Relaxed structures: Pa-3 SrN2O6(110) on Pm-3m CsBr(110)

1 cell of SrN2O6(110) on 3 of CsBr(110), with [001] along [1-11]; the film is strained by −3.7% and −3.7% in the plane and +3.0% along its normal. The learned potential PET-MAD placed the film on the substrate, for up to three pairs of terminations. DFT then relaxed up to 6 Å on each side of the interface, with the rest of the substrate held and the rest of the film rigid, and the same atoms of each slab alone.

The interface (18 Br, 18 Cs, 28 N, 84 O and 14 Sr atoms), relaxed in r2SCAN+rVV10:
162
Lattice="4.2709 6.04 0 -8.5418 6.04 0 0 0 51.2" pbc="T T F"
Cs -4.271 3.019 6.643
Cs 0 3.019 6.643
Br -6.407 6.035 6.63
Br -2.136 6.035 6.63
Br 2.135 6.035 6.63
Cs -4.271 9.059 6.643
Br -2.144 3.018 9.647
Br 2.127 3.018 9.647
Br -2.144 9.058 9.647
Cs -8.531 6.049 9.653
Cs -4.26 6.049 9.653
Cs 0.011 6.049 9.653
Cs -4.271 3.02 12.683
Cs 0 3.02 12.683
Br -6.406 6.04 12.683
Br -2.135 6.04 12.683
Br 2.135 6.04 12.683
Cs -4.271 9.06 12.683
Cs 0 0 15.703
Br -2.135 3.02 15.703
Br 2.135 3.02 15.703
Cs -4.271 6.04 15.703
Cs 0 6.04 15.703
Br -2.135 9.06 15.703
Cs -4.28 3.059 18.551
Cs 0.021 3.053 18.691
Br 2.17 6.024 18.692
Br -2.151 6.133 18.656
Br -6.456 5.968 19.039
Cs -4.315 8.991 19.015
Br -2.295 3.138 21.328
Cs -0.035 6.142 21.641
Cs -0.236 0.397 21.982
Br 2.076 3.311 21.99
Cs -4.75 5.485 22.327
Br -2.47 8.402 22.719
O 1.997 6.058 24.248
O -1.036 2.993 24.334
O -2.539 4.585 24.267
O -6.798 7.136 24.262
N -1.377 4.168 24.44
O -0.486 5.038 24.758
O 0.566 7.6 24.788
Sr 1.65 3.573 25.119
N 1.57 6.923 25.073
O -6.556 5.317 25.43
N -6.738 6.539 25.365
O -4.394 8.514 25.425
Sr -2.021 6.995 25.458
O 2.176 7.056 26.155
N -3.962 9.303 26.29
O -6.852 7.222 26.423
O -4.599 10.331 26.592
O -4.187 5.95 26.706
O -2.859 9.061 26.852
O -0.241 3.138 27.044
O -2.512 4.602 26.973
N -3.719 4.882 27.141
O -0.334 7.147 27.373
O -4.454 4.064 27.76
O 1.496 4.154 27.826
N 0.394 3.61 28.015
Sr -6.716 5.297 28.193
Sr -2.421 2.345 28.324
O -2.167 6.861 28.494
N -0.973 7.186 28.462
O -0.425 0.597 28.566
O -0.098 3.532 29.174
N 3.268 5.838 29.336
O -0.389 7.569 29.495
O -6.385 7.741 29.453
O -4.76 10.771 29.59
O -4.668 6.451 29.683
O 2.165 6.154 29.846
O -2.661 4.465 30.041
N -5.298 7.478 30.015
O -2.429 9.31 29.989
O -4.859 8.243 30.908
O -2.717 2.555 31.081
N -2.685 3.805 31.11
Sr 1.706 3.855 31.092
O -6.679 5.131 31.108
Sr -2.568 6.874 31.094
N -2.443 9.92 31.084
O -0.268 5.509 31.281
O -7.426 7.442 32.112
O -2.651 4.43 32.207
N 0.169 6.279 32.169
O -2.468 9.276 32.163
O -0.352 7.399 32.383
O -0.257 2.99 32.611
O -4.887 10.613 32.733
N 0.182 1.829 32.819
O 1.132 5.918 32.871
O -4.577 6.15 32.857
O -0.296 1.092 33.721
N -5.318 10.191 33.842
Sr -2.563 2.346 33.892
O 2.304 3.314 33.869
Sr -6.838 5.365 33.891
N -4.095 6.576 33.939
O -3.176 7.406 33.909
O -4.833 3.602 34.064
O -1.987 4.827 34.91
O -4.829 10.62 34.923
N -1.041 8.906 34.967
O -4.515 6.16 35.051
O -0.604 7.744 35.175
O -0.511 3.338 35.389
N -1.027 4.458 35.611
O 1.79 6.303 35.565
O -6.932 7.485 35.638
O -1.978 9.322 35.66
O -0.588 5.223 36.504
O -2.408 2.111 36.704
Sr 1.703 3.854 36.69
O -6.988 5.575 36.677
N -6.956 6.825 36.706
Sr -2.565 6.875 36.688
N 1.828 6.901 36.68
O -4.539 8.529 36.877
O 1.803 6.256 37.759
O -6.922 7.45 37.803
N -4.102 9.299 37.765
O -3.006 4.494 37.918
O -4.648 5.894 38.109
O -4.747 10.301 38.115
O -2.987 9.079 38.28
N -4.109 4.811 38.404
O -0.617 7.43 38.383
O -0.38 3.241 38.466
O -4.671 4.029 39.207
N 0.235 3.474 39.515
O 1.416 3.877 39.487
O -2.312 6.718 39.519
N -1.151 7.148 39.475
Sr -2.632 2.379 39.557
Sr -6.854 5.324 39.608
O -0.554 0.624 39.846
O -0.501 7.297 40.546
O -0.332 3.292 40.621
N 3.135 5.918 40.655
O -4.76 6.605 40.992
O 1.997 6.204 41.071
O -4.836 10.918 41.053
O -2.776 4.486 41.204
O -6.673 7.599 41.167
O -2.522 9.223 41.233
N -5.498 7.412 41.574
Sr 1.584 3.903 42.221
O -2.85 2.623 42.298
N -2.936 3.858 42.303
O -6.574 5.032 42.322
Sr -2.457 6.819 42.307
N -2.376 9.839 42.344
O -5.081 8.057 42.565
O -0.402 5.308 42.749
O -3.181 4.508 43.334
O -2.313 9.186 43.392
N -0.024 5.713 43.919
O 1.01 5.204 44.398
O -0.683 6.57 44.486

The strained slab of Pa-3 SrN2O6(110) alone (28 N, 84 O and 14 Sr atoms), relaxed in r2SCAN+rVV10:
126
Lattice="4.2709 6.04 0 -8.5418 6.04 0 0 0 34.56" pbc="T T F"
O -0.133 4.113 6.811
O -1.889 5.41 6.856
N -0.822 4.978 7.339
O -7.123 7.553 7.854
O 2.467 6.134 7.974
O -0.438 5.478 8.466
O -4.424 8.658 8.735
O -7.129 5.656 8.918
N -7.078 6.893 8.902
O -1.949 2.007 9.012
Sr 1.55 3.877 8.959
Sr -2.503 6.807 8.962
N 2.239 6.808 8.992
N -3.966 9.334 9.692
O -6.961 7.512 10.021
O -2.912 4.487 10.079
O -4.606 5.838 10.138
O 1.903 6.204 10.067
O -2.776 9.157 10.061
O -4.68 10.157 10.282
N -4.041 4.787 10.531
O -0.56 7.442 10.533
O -0.392 3.51 10.718
O -4.597 4.051 11.366
Sr -6.836 5.386 11.624
N -1.112 7.232 11.644
Sr -2.51 2.314 11.651
O 1.435 4.036 11.749
O -2.29 6.816 11.677
N 0.265 3.622 11.782
O -0.462 0.67 12.024
O -0.487 7.446 12.699
N 3.236 5.926 12.817
O -0.276 3.307 12.867
O -6.422 7.7 12.898
O -4.656 6.469 13.051
O -4.769 10.882 13.116
O 2.124 6.23 13.297
O -2.671 4.461 13.437
N -5.308 7.474 13.411
O -2.443 9.306 13.382
O -4.87 8.239 14.304
O -2.727 2.551 14.476
N -2.696 3.801 14.506
Sr 1.696 3.851 14.488
O -6.69 5.126 14.503
Sr -2.578 6.87 14.489
N -2.454 9.916 14.479
O -0.279 5.505 14.676
O -7.436 7.438 15.508
O -2.662 4.426 15.603
N 0.159 6.274 15.565
O -2.478 9.272 15.559
O -0.362 7.394 15.778
O -0.267 2.986 16.006
O -4.898 10.609 16.128
N 0.172 1.825 16.214
O 1.121 5.913 16.266
O -4.587 6.146 16.253
O -0.307 1.087 17.116
N -5.328 10.186 17.238
Sr -2.573 2.342 17.288
O 2.294 3.31 17.265
Sr -6.848 5.361 17.287
N -4.105 6.572 17.334
O -3.187 7.402 17.304
O -4.844 3.598 17.459
O -1.997 4.823 18.305
O -4.839 10.616 18.319
O -4.525 6.155 18.447
N -1.051 8.902 18.363
O -0.614 7.74 18.57
O -0.521 3.333 18.785
N -1.037 4.454 19.007
O 1.78 6.299 18.96
O -6.942 7.481 19.033
O -1.989 9.317 19.056
O -0.599 5.219 19.9
O -2.419 2.106 20.099
Sr 1.693 3.85 20.085
O -6.998 5.571 20.072
N -6.967 6.821 20.102
Sr -2.575 6.871 20.084
N 1.817 6.896 20.076
O -4.55 8.525 20.272
O 1.793 6.252 21.155
O -6.933 7.446 21.199
N -4.112 9.294 21.161
O -3.017 4.49 21.314
O -4.658 5.889 21.504
O -4.758 10.297 21.51
O -2.997 9.074 21.676
N -4.12 4.807 21.8
O -0.628 7.426 21.778
O -0.39 3.237 21.861
O -4.681 4.025 22.602
N 0.225 3.47 22.91
O 1.405 3.873 22.883
O -2.323 6.714 22.915
N -1.161 7.144 22.871
Sr -2.642 2.375 22.953
Sr -6.864 5.319 23.003
O -0.565 0.62 23.241
O -0.511 7.293 23.941
O -0.342 3.288 24.017
N 3.124 5.914 24.051
O -4.77 6.601 24.388
O -4.846 10.914 24.449
O 1.987 6.2 24.466
O -2.787 4.482 24.599
O -6.683 7.595 24.563
O -2.532 9.219 24.628
N -5.508 7.407 24.969
Sr 1.574 3.899 25.616
O -2.86 2.619 25.694
N -2.947 3.854 25.699
O -6.584 5.028 25.718
Sr -2.468 6.814 25.703
N -2.386 9.835 25.739
O -5.091 8.053 25.961
O -0.412 5.304 26.145
O -3.191 4.504 26.729
O -2.324 9.182 26.788
N -0.034 5.708 27.315
O 0.999 5.2 27.794
O -0.693 6.566 27.882
